Relaxed structures from a DFT study of these cases:
- MoO2Cl2 adsorbed on a full inhibitor layer of 1-hexyne (bound by BuCCH → C6H9* + ½ H2; 5.6 per nm²) on bare TiN(100)
- the reaction MoO2Cl2 → MoO2Cl* + Cl* at a full inhibitor layer of 1-hexyne (bound by BuCCH → C6H9* + ½ H2; 5.6 per nm²) on bare TiN(100)
- MoO2Cl2 adsorbed on a full inhibitor layer of 1-hexyne (bound by BuCCH → C6H9* + ½ H2; 5.6 per nm²), less one molecule per cell, on bare TiN(100)
- the reaction MoO2Cl2 → MoO2Cl2* (between the inhibitors) at a full inhibitor layer of 1-hexyne (bound by BuCCH → C6H9* + ½ H2; 5.6 per nm²), less one molecule per cell, on bare TiN(100)

They can include metastable forms and reference structures, such as a clean host or a free molecule. Learned potentials proposed many of the starting structures, and made any amorphous part.

A slab (C60Cl2H90MoN80O2Ti80), relaxed in r2SCAN+rVV10 with the first 80 atoms held:
315
Lattice="13.3585 0 0 0 13.3585 0 0 0 32.5" pbc="T T F"
N 0 0 6
N 6.679 0 6
Ti 4.676 0.668 6
Ti 11.355 0.668 6
N 2.672 1.336 6
N 9.351 1.336 6
Ti 0.668 2.004 6
Ti 7.347 2.004 6
N 5.343 2.672 6
N 12.023 2.672 6
Ti 3.34 3.34 6
Ti 10.019 3.34 6
N 1.336 4.008 6
N 8.015 4.008 6
Ti 6.011 4.676 6
Ti 12.691 4.676 6
N 4.008 5.343 6
N 10.687 5.343 6
Ti 2.004 6.011 6
Ti 8.683 6.011 6
N 0 6.679 6
N 6.679 6.679 6
Ti 4.676 7.347 6
Ti 11.355 7.347 6
N 2.672 8.015 6
N 9.351 8.015 6
Ti 0.668 8.683 6
Ti 7.347 8.683 6
N 5.343 9.351 6
N 12.023 9.351 6
Ti 3.34 10.019 6
Ti 10.019 10.019 6
N 1.336 10.687 6
N 8.015 10.687 6
Ti 6.011 11.355 6
Ti 12.691 11.355 6
N 4.008 12.023 6
N 10.687 12.023 6
Ti 2.004 12.691 6
Ti 8.683 12.691 6
Ti 0 0 8.112
Ti 6.679 0 8.112
N 4.676 0.668 8.112
N 11.355 0.668 8.112
Ti 2.672 1.336 8.112
Ti 9.351 1.336 8.112
N 0.668 2.004 8.112
N 7.347 2.004 8.112
Ti 5.343 2.672 8.112
Ti 12.023 2.672 8.112
N 3.34 3.34 8.112
N 10.019 3.34 8.112
Ti 1.336 4.008 8.112
Ti 8.015 4.008 8.112
N 6.011 4.676 8.112
N 12.691 4.676 8.112
Ti 4.008 5.343 8.112
Ti 10.687 5.343 8.112
N 2.004 6.011 8.112
N 8.683 6.011 8.112
Ti 0 6.679 8.112
Ti 6.679 6.679 8.112
N 4.676 7.347 8.112
N 11.355 7.347 8.112
Ti 2.672 8.015 8.112
Ti 9.351 8.015 8.112
N 0.668 8.683 8.112
N 7.347 8.683 8.112
Ti 5.343 9.351 8.112
Ti 12.023 9.351 8.112
N 3.34 10.019 8.112
N 10.019 10.019 8.112
Ti 1.336 10.687 8.112
Ti 8.015 10.687 8.112
N 6.011 11.355 8.112
N 12.691 11.355 8.112
Ti 4.008 12.023 8.112
Ti 10.687 12.023 8.112
N 2.004 12.691 8.112
N 8.683 12.691 8.112
N 6.678 0.002 10.247
Ti 4.674 0.672 10.234
Ti 11.353 0.668 10.232
N 2.67 1.336 10.248
Ti 0.668 2.006 10.234
Ti 7.344 2.005 10.232
N 12.022 2.672 10.247
Ti 3.336 3.34 10.233
Ti 10.019 3.342 10.232
N 8.015 4.008 10.247
Ti 6.012 4.679 10.232
Ti 12.688 4.675 10.231
N 4.008 5.344 10.248
Ti 2.006 6.014 10.232
Ti 8.68 6.012 10.231
N 0.002 6.679 10.248
Ti 4.673 7.348 10.231
Ti 11.358 7.349 10.23
N 9.354 8.016 10.247
Ti 0.667 8.684 10.231
Ti 7.351 8.686 10.229
N 5.346 9.352 10.248
Ti 3.342 10.023 10.231
Ti 10.019 10.021 10.231
Ti 6.011 11.358 10.232
Ti 12.692 11.358 10.236
N 10.687 12.023 10.248
Ti 2.001 12.691 10.234
Ti 8.683 12.695 10.233
N 13.357 0.002 10.252
N 9.349 1.339 10.251
N 5.341 2.676 10.251
N 1.334 4.011 10.252
N 10.685 5.346 10.25
N 6.678 6.683 10.251
N 2.671 8.019 10.251
N 12.023 9.354 10.251
N 1.336 10.687 10.253
N 8.015 10.691 10.25
N 4.007 12.026 10.251
Ti 13.356 0.006 12.257
N 4.676 0.677 12.316
N 11.345 0.66 12.307
Ti 9.348 1.342 12.256
N 0.673 2.011 12.315
N 7.336 1.997 12.311
Ti 5.339 2.68 12.256
N 3.328 3.33 12.312
N 10.028 3.346 12.311
Ti 1.332 4.014 12.258
N 6.024 4.682 12.311
N 12.678 4.664 12.305
Ti 10.684 5.351 12.255
N 2.021 6.016 12.307
N 8.673 6.005 12.31
Ti 6.677 6.689 12.257
N 4.664 7.338 12.308
N 11.376 7.349 12.304
Ti 2.67 8.025 12.258
N 0.656 8.669 12.307
N 7.371 8.687 12.3
Ti 12.024 9.352 12.255
N 3.365 10.022 12.303
N 10.013 10.011 12.312
Ti 8.015 10.694 12.255
N 6.004 11.346 12.314
N 12.7 11.358 12.339
Ti 4.008 12.027 12.256
N 1.994 12.678 12.313
N 8.681 12.7 12.316
Ti 6.674 0.017 12.522
Ti 2.666 1.351 12.524
Ti 12.016 2.687 12.52
Ti 8.01 4.026 12.517
Ti 4.003 5.361 12.517
Ti -0.001 6.69 12.515
Ti 9.348 8.033 12.51
Ti 5.342 9.364 12.508
Ti 1.334 10.7 12.518
Ti 10.682 12.031 12.511
C 8.096 3.777 14.549
C 4.113 5.084 14.548
C 0.143 6.352 14.537
C 9.524 7.763 14.534
C 5.545 9.028 14.526
C 1.551 10.339 14.529
C 2.664 1.102 14.56
C 12.051 2.432 14.554
C 10.617 11.864 14.551
C 6.644 13.168 14.56
C 4.348 4.397 15.541
C 0.405 5.645 15.508
C 9.862 7.076 15.496
C 5.909 8.326 15.468
C 1.901 9.607 15.455
C 2.728 0.454 15.603
C 12.174 1.757 15.573
C 8.297 3.109 15.561
C 6.66 12.564 15.63
C 10.568 11.494 15.72
H 2.889 7.893 16.092
H 10.889 5.419 16.202
H 6.995 6.695 16.157
H 5.224 2.687 16.318
H 1.321 3.94 16.257
H 12.908 0.016 16.407
H 9.124 1.402 16.389
C 2.291 8.709 16.522
H 3.417 12.095 16.52
C 0.696 4.767 16.623
C 10.229 6.206 16.591
C 6.317 7.462 16.556
H 7.324 10.886 16.63
C 12.333 0.896 16.727
C 8.53 2.267 16.715
C 4.616 3.533 16.671
C 6.723 11.779 16.844
C 2.835 12.986 16.787
H 9.326 5.687 16.937
H 5.435 6.918 16.916
H 1.386 8.234 16.921
H 11.35 0.509 17.022
H 7.57 1.852 17.048
H 3.67 3.09 17.007
H 13.119 4.299 16.953
H 12.243 9.667 16.962
C 10.591 11.046 17.095
H 5.72 11.401 17.087
H 1.841 12.607 17.058
H 9.857 10.238 17.226
H 4.016 9.765 17.261
H 12.724 11.311 17.316
H 11.87 7.314 17.444
H 7.931 8.632 17.363
H 6.294 4.586 17.517
H 2.357 5.836 17.481
C 11.971 10.551 17.549
H 0.644 1.906 17.632
H 10.208 3.325 17.553
H 4.468 0.685 17.708
C 6.997 8.187 17.724
C 3.074 9.372 17.661
C 1.389 5.444 17.811
C 10.909 6.903 17.775
H 10.268 11.86 17.76
H 8.29 12.908 17.792
C 13.017 1.539 17.935
C 9.231 2.961 17.888
C 5.321 4.211 17.851
C 3.479 0.315 17.997
H 2.505 10.226 18.037
H 0.794 6.305 18.133
H 10.295 7.752 18.094
H 6.36 9.013 18.056
C 7.31 12.505 18.059
H 8.652 3.845 18.179
H 4.738 5.084 18.166
H 6.681 0.007 18.312
H 2.885 1.194 18.274
H 12.44 2.416 18.252
H 3.986 7.586 18.437
H 7.901 6.42 18.546
H 2.153 3.618 18.645
H 11.696 5.082 18.592
H 6.068 2.386 18.7
H 9.971 1.156 18.79
C 3.348 8.4 18.801
H 0.374 13.054 18.773
C 11.108 5.941 18.938
C 7.276 7.253 18.893
H 0.34 8.926 18.899
H 4.189 11.859 18.892
C 5.497 3.263 19.029
C 1.577 4.489 18.982
C 11.989 10.237 19.036
H 8.022 10.703 18.973
C 13.152 0.567 19.099
C 9.392 2.039 19.088
H 2.408 7.929 19.104
H 10.134 5.534 19.231
H 6.333 6.802 19.223
C 3.602 12.735 19.189
H 4.516 2.883 19.335
H 0.601 4.099 19.29
H 11.231 9.479 19.26
C 7.439 11.583 19.263
H 12.162 0.187 19.375
H 8.407 1.662 19.386
H 0.734 10.563 19.433
C 13.352 9.762 19.512
H 6.445 11.21 19.538
H 2.609 12.354 19.457
H 11.69 11.134 19.593
H 8.887 8.418 19.773
H 4.934 9.54 19.754
H 7.173 4.295 19.945
H 3.254 5.515 19.906
H 12.769 6.953 19.901
H 11.047 3.096 20.013
C 3.988 9.058 20.015
H 1.422 1.623 20.069
C 7.948 7.944 20.071
H 5.238 0.407 20.172
C 6.19 3.906 20.222
C 2.269 5.127 20.178
C 11.78 6.565 20.151
H 9.104 12.583 20.232
C 0.45 1.192 20.322
C 10.062 2.704 20.281
C 4.241 0.028 20.407
H 3.331 9.825 20.435
H 11.192 7.397 20.545
H 7.307 8.726 20.486
C 8.091 12.247 20.465
H 9.466 3.544 20.649
H 5.604 4.741 20.614
H 1.684 5.961 20.572
H 13.334 9.434 20.552
H 13.188 1.993 20.732
H 3.643 0.87 20.764
H 4.195 8.329 20.801
H 7.524 13.121 20.796
H 8.174 7.238 20.873
H 6.331 3.189 21.034
H 2.406 4.406 20.988
H 11.902 5.835 20.954
H 0.605 0.452 21.108
H 10.196 1.997 21.101
H 4.338 12.677 21.231
H 8.16 11.557 21.309
O 11.137 13.007 21.752
O 0.064 11.554 22.237
Cl 10.649 9.848 22.398
Mo 11.813 11.776 22.691
Cl 11.703 12.337 24.879

A slab (C60Cl2H90MoN80O2Ti80), relaxed in r2SCAN+rVV10 with the first 80 atoms held:
315
Lattice="13.3585 0 0 0 13.3585 0 0 0 32.5" pbc="T T F"
N 0 0 6
N 6.679 0 6
Ti 4.676 0.668 6
Ti 11.355 0.668 6
N 2.672 1.336 6
N 9.351 1.336 6
Ti 0.668 2.004 6
Ti 7.347 2.004 6
N 5.343 2.672 6
N 12.023 2.672 6
Ti 3.34 3.34 6
Ti 10.019 3.34 6
N 1.336 4.008 6
N 8.015 4.008 6
Ti 6.011 4.676 6
Ti 12.691 4.676 6
N 4.008 5.343 6
N 10.687 5.343 6
Ti 2.004 6.011 6
Ti 8.683 6.011 6
N 0 6.679 6
N 6.679 6.679 6
Ti 4.676 7.347 6
Ti 11.355 7.347 6
N 2.672 8.015 6
N 9.351 8.015 6
Ti 0.668 8.683 6
Ti 7.347 8.683 6
N 5.343 9.351 6
N 12.023 9.351 6
Ti 3.34 10.019 6
Ti 10.019 10.019 6
N 1.336 10.687 6
N 8.015 10.687 6
Ti 6.011 11.355 6
Ti 12.691 11.355 6
N 4.008 12.023 6
N 10.687 12.023 6
Ti 2.004 12.691 6
Ti 8.683 12.691 6
Ti 0 0 8.112
Ti 6.679 0 8.112
N 4.676 0.668 8.112
N 11.355 0.668 8.112
Ti 2.672 1.336 8.112
Ti 9.351 1.336 8.112
N 0.668 2.004 8.112
N 7.347 2.004 8.112
Ti 5.343 2.672 8.112
Ti 12.023 2.672 8.112
N 3.34 3.34 8.112
N 10.019 3.34 8.112
Ti 1.336 4.008 8.112
Ti 8.015 4.008 8.112
N 6.011 4.676 8.112
N 12.691 4.676 8.112
Ti 4.008 5.343 8.112
Ti 10.687 5.343 8.112
N 2.004 6.011 8.112
N 8.683 6.011 8.112
Ti 0 6.679 8.112
Ti 6.679 6.679 8.112
N 4.676 7.347 8.112
N 11.355 7.347 8.112
Ti 2.672 8.015 8.112
Ti 9.351 8.015 8.112
N 0.668 8.683 8.112
N 7.347 8.683 8.112
Ti 5.343 9.351 8.112
Ti 12.023 9.351 8.112
N 3.34 10.019 8.112
N 10.019 10.019 8.112
Ti 1.336 10.687 8.112
Ti 8.015 10.687 8.112
N 6.011 11.355 8.112
N 12.691 11.355 8.112
Ti 4.008 12.023 8.112
Ti 10.687 12.023 8.112
N 2.004 12.691 8.112
N 8.683 12.691 8.112
N 6.678 0.002 10.247
Ti 4.674 0.672 10.234
Ti 11.353 0.668 10.233
N 2.669 1.337 10.248
Ti 0.667 2.006 10.234
Ti 7.344 2.005 10.232
N 12.021 2.672 10.247
Ti 3.336 3.339 10.233
Ti 10.018 3.343 10.232
N 8.014 4.009 10.247
Ti 6.012 4.679 10.232
Ti 12.688 4.674 10.231
N 4.007 5.344 10.247
N 10.685 5.346 10.25
Ti 2.006 6.014 10.231
Ti 8.68 6.012 10.231
N 0.001 6.679 10.247
Ti 4.672 7.348 10.231
Ti 11.357 7.349 10.23
N 9.353 8.016 10.246
Ti 0.666 8.684 10.231
Ti 7.351 8.686 10.229
N 5.346 9.352 10.248
Ti 3.342 10.023 10.231
Ti 10.019 10.021 10.231
Ti 6.011 11.358 10.231
Ti 12.691 11.358 10.235
N 10.687 12.023 10.248
Ti 2.002 12.692 10.234
Ti 8.683 12.695 10.234
N -0.001 0.002 10.252
N 9.35 1.339 10.251
N 5.341 2.676 10.251
N 1.334 4.011 10.251
N 6.678 6.683 10.25
N 2.671 8.019 10.251
N 12.023 9.354 10.251
N 1.336 10.688 10.253
N 8.015 10.691 10.25
N 4.007 12.026 10.251
Ti 13.356 0.005 12.259
N 4.673 0.678 12.316
N 11.346 0.659 12.307
Ti 9.348 1.342 12.257
N 0.669 2.012 12.317
N 7.337 1.997 12.31
Ti 5.339 2.68 12.257
N 3.328 3.33 12.312
N 10.025 3.347 12.312
Ti 1.332 4.014 12.258
N 6.022 4.683 12.31
N 12.677 4.663 12.304
Ti 10.684 5.351 12.255
N 2.02 6.016 12.306
N 8.672 6.005 12.308
Ti 6.677 6.689 12.257
N 4.663 7.337 12.305
N 11.376 7.349 12.303
Ti 2.669 8.025 12.258
N 0.655 8.668 12.305
N 7.372 8.687 12.299
Ti 12.024 9.351 12.256
N 3.366 10.022 12.302
N 10.013 10.011 12.312
Ti 8.014 10.693 12.256
N 6.005 11.345 12.314
N 12.701 11.357 12.339
Ti 4.009 12.027 12.257
N 1.995 12.678 12.314
N 8.68 12.7 12.32
Ti 6.676 0.017 12.518
Ti 2.668 1.35 12.522
Ti 12.017 2.688 12.517
Ti 8.01 4.027 12.514
Ti 4.003 5.362 12.513
Ti -0.001 6.69 12.512
Ti 9.348 8.033 12.509
Ti 5.341 9.364 12.504
Ti 1.334 10.7 12.514
Ti 10.683 12.031 12.509
C 8.068 3.79 14.55
C 4.099 5.086 14.547
C 0.14 6.347 14.535
C 9.524 7.754 14.533
C 5.542 9.012 14.522
C 1.55 10.324 14.524
C 10.623 11.862 14.55
C 2.629 1.112 14.561
C 12.016 2.444 14.554
C 6.604 13.183 14.556
C 4.308 4.403 15.547
C 0.395 5.637 15.505
C 9.861 7.061 15.491
C 5.9 8.304 15.462
C 1.892 9.59 15.451
C 2.614 0.493 15.623
C 12.059 1.798 15.599
C 8.213 3.135 15.579
C 6.533 12.606 15.639
C 10.563 11.502 15.721
H 2.883 7.879 16.092
H 10.904 5.411 16.193
H 7.007 6.688 16.152
H 5.129 2.676 16.348
H 1.307 3.931 16.259
H 8.913 1.392 16.446
H 12.589 0.015 16.494
C 6.31 7.44 16.548
C 2.276 8.69 16.519
C 0.676 4.755 16.62
C 10.229 6.186 16.582
H 3.091 12.088 16.588
C 4.542 3.541 16.687
H 6.96 10.874 16.674
C 12.125 0.967 16.783
C 8.381 2.303 16.752
C 2.631 13.054 16.832
H 13.096 4.283 16.935
H 9.33 5.653 16.914
H 5.435 6.878 16.895
H 1.371 8.209 16.908
C 6.5 11.851 16.873
H 3.581 3.126 17.017
H 12.188 9.643 16.973
H 11.106 0.709 17.097
H 7.394 1.962 17.088
C 10.578 11.073 17.103
H 5.459 11.634 17.145
H 1.601 12.814 17.128
H 3.981 9.767 17.273
H 9.816 10.296 17.254
H 12.72 11.273 17.313
H 7.883 8.655 17.368
H 6.241 4.551 17.546
H 2.324 5.82 17.504
H 11.846 7.311 17.457
H 0.541 1.831 17.643
H 10.122 3.266 17.58
C 11.945 10.538 17.555
H 4.385 0.599 17.695
C 6.965 8.173 17.724
C 3.044 9.356 17.666
H 8.221 12.806 17.745
C 1.352 5.429 17.82
C 10.89 6.882 17.778
H 10.293 11.909 17.756
C 9.122 2.97 17.916
C 5.251 4.211 17.87
C 3.369 0.338 18.012
C 12.887 1.568 17.967
H 2.458 10.197 18.045
H 0.753 6.291 18.132
H 10.26 7.718 18.1
H 6.299 8.971 18.065
C 7.212 12.519 18.055
H 8.6 3.895 18.189
H 4.693 5.106 18.164
H 6.694 0.091 18.314
H 2.877 1.279 18.278
H 12.405 2.505 18.268
H 3.984 7.581 18.435
H 7.93 6.431 18.529
H 11.702 5.068 18.586
H 2.087 3.596 18.663
H 5.908 2.367 18.754
C 3.329 8.381 18.801
H 0.066 13.04 18.843
H 9.724 1.131 18.85
C 11.097 5.914 18.934
C 7.278 7.238 18.884
H 0.318 8.928 18.922
H 3.924 11.847 18.947
C 1.52 4.475 18.994
C 11.96 10.234 19.045
H 7.783 10.676 18.981
C 9.217 2.061 19.133
C 5.377 3.276 19.064
H 2.395 7.892 19.094
C 12.942 0.617 19.154
H 10.128 5.488 19.218
H 6.352 6.753 19.212
C 3.42 12.779 19.226
H 0.537 4.098 19.296
H 11.202 9.476 19.271
C 7.28 11.605 19.268
H 8.207 1.765 19.439
H 4.379 2.946 19.37
H 0.701 10.569 19.449
H 11.923 0.346 19.456
C 13.322 9.766 19.529
H 2.4 12.496 19.513
H 11.659 11.134 19.596
H 6.263 11.322 19.563
H 8.845 8.46 19.768
H 4.887 9.544 19.77
H 3.2 5.487 19.925
H 12.728 6.96 19.912
H 10.948 3.01 20.031
H 7.093 4.245 19.973
C 3.949 9.043 20.023
H 1.327 1.527 20.068
C 7.928 7.944 20.066
H 5.154 0.328 20.163
C 2.211 5.108 20.193
C 11.749 6.543 20.156
H 9.037 12.479 20.195
C 0.322 1.201 20.35
C 9.94 2.696 20.311
C 6.092 3.906 20.25
C 4.13 0.043 20.419
H 3.276 9.793 20.444
H 7.257 8.693 20.494
C 8.006 12.226 20.451
H 5.543 4.774 20.624
H 1.631 5.949 20.582
H 11.138 7.356 20.555
H 13.299 9.444 20.571
H 9.408 3.582 20.669
H 3.613 0.944 20.761
H 13.152 2.07 20.751
H 4.166 8.313 20.805
H 7.518 13.145 20.784
H 8.189 7.24 20.859
H 2.337 4.388 21.004
H 11.887 5.809 20.953
H 10.029 1.994 21.142
H 6.196 3.199 21.075
H 0.42 0.468 21.151
H 8.038 11.54 21.3
H 4.176 12.708 21.26
O 10.994 12.994 21.82
O 13.283 11.54 22.294
Cl 10.52 9.811 22.354
Mo 11.665 11.737 22.728
Cl 11.51 12.219 24.932

A slab (C60H90N80Ti80), relaxed in r2SCAN+rVV10 with the first 80 atoms held:
310
Lattice="13.3585 0 0 0 13.3585 0 0 0 30" pbc="T T F"
N 0 0 6
N 6.679 0 6
Ti 4.676 0.668 6
Ti 11.355 0.668 6
N 2.672 1.336 6
N 9.351 1.336 6
Ti 0.668 2.004 6
Ti 7.347 2.004 6
N 5.343 2.672 6
N 12.023 2.672 6
Ti 3.34 3.34 6
Ti 10.019 3.34 6
N 1.336 4.008 6
N 8.015 4.008 6
Ti 6.011 4.676 6
Ti 12.691 4.676 6
N 4.008 5.343 6
N 10.687 5.343 6
Ti 2.004 6.011 6
Ti 8.683 6.011 6
N 0 6.679 6
N 6.679 6.679 6
Ti 4.676 7.347 6
Ti 11.355 7.347 6
N 2.672 8.015 6
N 9.351 8.015 6
Ti 0.668 8.683 6
Ti 7.347 8.683 6
N 5.343 9.351 6
N 12.023 9.351 6
Ti 3.34 10.019 6
Ti 10.019 10.019 6
N 1.336 10.687 6
N 8.015 10.687 6
Ti 6.011 11.355 6
Ti 12.691 11.355 6
N 4.008 12.023 6
N 10.687 12.023 6
Ti 2.004 12.691 6
Ti 8.683 12.691 6
Ti 0 0 8.112
Ti 6.679 0 8.112
N 4.676 0.668 8.112
N 11.355 0.668 8.112
Ti 2.672 1.336 8.112
Ti 9.351 1.336 8.112
N 0.668 2.004 8.112
N 7.347 2.004 8.112
Ti 5.343 2.672 8.112
Ti 12.023 2.672 8.112
N 3.34 3.34 8.112
N 10.019 3.34 8.112
Ti 1.336 4.008 8.112
Ti 8.015 4.008 8.112
N 6.011 4.676 8.112
N 12.691 4.676 8.112
Ti 4.008 5.343 8.112
Ti 10.687 5.343 8.112
N 2.004 6.011 8.112
N 8.683 6.011 8.112
Ti 0 6.679 8.112
Ti 6.679 6.679 8.112
N 4.676 7.347 8.112
N 11.355 7.347 8.112
Ti 2.672 8.015 8.112
Ti 9.351 8.015 8.112
N 0.668 8.683 8.112
N 7.347 8.683 8.112
Ti 5.343 9.351 8.112
Ti 12.023 9.351 8.112
N 3.34 10.019 8.112
N 10.019 10.019 8.112
Ti 1.336 10.687 8.112
Ti 8.015 10.687 8.112
N 6.011 11.355 8.112
N 12.691 11.355 8.112
Ti 4.008 12.023 8.112
Ti 10.687 12.023 8.112
N 2.004 12.691 8.112
N 8.683 12.691 8.112
N 6.681 0.001 10.249
Ti 4.677 0.672 10.232
Ti 11.354 0.668 10.234
Ti 0.668 2.005 10.237
Ti 7.346 2.006 10.233
N 12.022 2.671 10.247
Ti 3.336 3.338 10.234
Ti 10.018 3.342 10.234
N 8.014 4.008 10.247
Ti 6.012 4.679 10.232
Ti 12.687 4.674 10.232
N 4.006 5.343 10.248
Ti 2.003 6.013 10.234
Ti 8.68 6.011 10.233
N 13.356 6.678 10.246
Ti 4.672 7.348 10.233
Ti 11.351 7.349 10.232
N 9.35 8.017 10.248
Ti 0.665 8.681 10.229
Ti 7.349 8.686 10.232
N 5.344 9.351 10.247
N 12.02 9.354 10.247
Ti 3.342 10.021 10.23
Ti 10.016 10.022 10.233
N 1.336 10.686 10.248
Ti 6.01 11.356 10.232
Ti 12.691 11.358 10.231
N 4.007 12.026 10.25
Ti 2.002 12.691 10.231
Ti 8.687 12.694 10.234
N 0 0.002 10.252
N 2.671 1.335 10.252
N 9.351 1.339 10.251
N 5.343 2.675 10.251
N 1.334 4.009 10.251
N 10.684 5.345 10.251
N 6.677 6.683 10.251
N 2.67 8.017 10.251
N 8.014 10.691 10.251
N 10.688 12.024 10.25
Ti 12.02 9.359 12.247
N 4.693 0.673 12.311
N 11.349 0.664 12.319
Ti 9.35 1.343 12.256
N 0.677 2.006 12.333
N 7.339 1.997 12.315
Ti 5.341 2.678 12.258
N 3.328 3.325 12.312
N 10.019 3.347 12.321
Ti 1.334 4.015 12.257
N 6.016 4.683 12.31
N 12.681 4.668 12.307
Ti 10.68 5.345 12.257
N 2.011 6.017 12.312
N 8.672 6.002 12.311
Ti 6.677 6.687 12.257
N 4.664 7.337 12.311
N 11.359 7.353 12.318
Ti 2.664 8.02 12.259
N 0.65 8.67 12.297
N 7.356 8.69 12.31
N 3.359 10.024 12.298
N 10.01 10.015 12.319
Ti 8.014 10.694 12.256
N 6.001 11.347 12.309
N 12.709 11.355 12.312
Ti 4.007 12.03 12.256
N 1.992 12.673 12.308
N 8.702 12.696 12.312
Ti 0.001 13.356 12.257
Ti 6.675 0.017 12.506
Ti 2.669 1.348 12.513
Ti 12.023 2.679 12.507
Ti 8.008 4.024 12.516
Ti 4.006 5.361 12.502
Ti 13.34 6.691 12.501
Ti 9.345 8.028 12.505
Ti 5.338 9.368 12.503
Ti 1.339 10.694 12.498
Ti 10.683 12.046 12.533
C 2.808 0.996 14.54
C 4.062 5.074 14.542
C 0.075 6.449 14.544
C 9.365 7.758 14.548
C 5.422 9.091 14.543
C 1.534 10.293 14.515
C 6.809 13.084 14.537
C 12.013 2.556 14.556
C 7.981 3.821 14.565
C 10.84 11.838 14.567
C 11.221 11.028 15.413
C 3.042 0.277 15.509
C 1.804 9.558 15.463
C 7.064 12.407 15.53
C 4.163 4.405 15.567
C 0.468 5.884 15.561
C 9.474 7.163 15.617
C 5.604 8.421 15.557
H 12.205 9.229 15.648
C 7.995 3.247 15.651
C 11.974 2.285 15.752
H 2.742 7.861 16.208
H 3.851 11.864 16.23
C 11.646 9.942 16.271
H 7.986 10.729 16.336
H 6.418 6.713 16.403
H 4.855 2.685 16.495
H 1.105 4.133 16.467
H 10.224 5.528 16.647
C 2.068 8.654 16.563
H 10.753 9.401 16.598
C 3.32 12.744 16.618
H 8.628 1.569 16.673
C 1.047 5.205 16.7
C 5.807 7.573 16.712
C 7.344 11.556 16.668
C 4.268 3.576 16.75
H 2.088 5.543 16.803
H 1.13 8.147 16.821
C 8.046 2.477 16.878
C 9.628 6.427 16.855
H 3.27 3.196 17.012
H 4.841 7.145 17.011
H 6.405 11.087 16.988
H 2.369 12.362 17.014
H 7.037 2.122 17.128
H 0.018 10.88 17.14
H 0.088 0.412 17.241
C 11.946 1.964 17.162
H 8.645 6.06 17.178
H 5.094 0.358 17.355
H 11.129 1.256 17.359
H 0.731 2.03 17.41
C 12.509 10.307 17.48
H 7.456 8.614 17.62
H 3.659 9.698 17.568
H 8.999 12.61 17.552
C 13.257 1.384 17.71
H 11.704 2.87 17.735
H 5.893 4.62 17.698
H 11.298 7.501 17.679
C 4.13 0.019 17.754
H 9.636 3.591 17.805
C 2.665 9.31 17.811
C 6.46 8.265 17.912
H 12.896 9.369 17.899
C 8.002 12.267 17.855
C 4.887 4.277 17.962
H 12.682 4.948 17.971
C 0.324 5.388 18.037
C 10.284 7.225 17.987
H 3.606 0.91 18.113
C 8.652 3.203 18.084
H 9.736 8.165 18.134
H 2.053 10.171 18.098
H 7.425 13.163 18.109
H 4.306 5.177 18.195
H 0.179 6.456 18.237
H 5.883 9.159 18.175
H 11.509 12.058 18.23
H 8.04 4.075 18.338
C 11.771 11.052 18.579
H 4.959 11.567 18.566
H 3.331 7.459 18.682
H 7.12 6.447 18.844
H 8.654 10.452 18.793
H 10.823 10.542 18.782
H 5.513 2.471 18.937
H 1.275 3.691 18.935
C 4.351 12.412 18.911
H 9.334 1.389 19.006
C 2.748 8.339 18.981
C 6.555 7.345 19.121
C 8.105 11.359 19.072
C 13.206 1.255 19.226
C 4.938 3.371 19.182
C 1.114 4.749 19.172
H 2.111 5.204 19.208
H 10.875 5.525 19.162
H 1.742 7.968 19.214
H 3.391 11.979 19.213
C 8.783 2.291 19.295
C 10.342 6.471 19.305
H 3.923 3.022 19.41
H 5.552 6.992 19.385
H 7.101 11.023 19.354
H 1.565 13.298 19.364
H 12.43 0.531 19.502
H 7.786 1.947 19.6
H 9.328 6.201 19.621
H 1.931 1.629 19.685
H 12.889 2.212 19.657
H 0.217 11.558 19.673
H 5.97 0.156 19.847
C 1.181 0.848 19.834
C 12.592 11.119 19.86
H 4.354 9.37 20.01
H 9.768 12.391 20.009
H 12.043 7.553 20.092
H 8.198 8.372 20.096
C 5.01 13.067 20.117
H 10.493 3.266 20.195
H 6.553 4.387 20.217
C 3.361 8.968 20.225
C 7.198 8.004 20.332
H 12.754 10.115 20.261
C 8.772 12.023 20.267
C 5.534 4.043 20.411
C 11.025 7.29 20.391
H 4.378 0.504 20.521
C 9.481 2.957 20.471
H 12.789 4.474 20.516
C 0.446 4.88 20.532
H 10.488 8.226 20.571
H 2.745 9.796 20.586
H 12.104 11.712 20.636
H 8.188 12.877 20.619
H 4.945 4.915 20.707
H 6.608 8.858 20.676
H 8.944 3.851 20.799
H 0.373 5.927 20.834
H 1.099 0.662 20.907
H 5.194 12.345 20.916
H 3.461 8.246 21.038
H 8.88 11.327 21.102
H 7.288 7.305 21.167
H 9.561 2.281 21.325
H 5.57 3.359 21.262
H 1.006 4.348 21.304
H 11.082 6.749 21.337
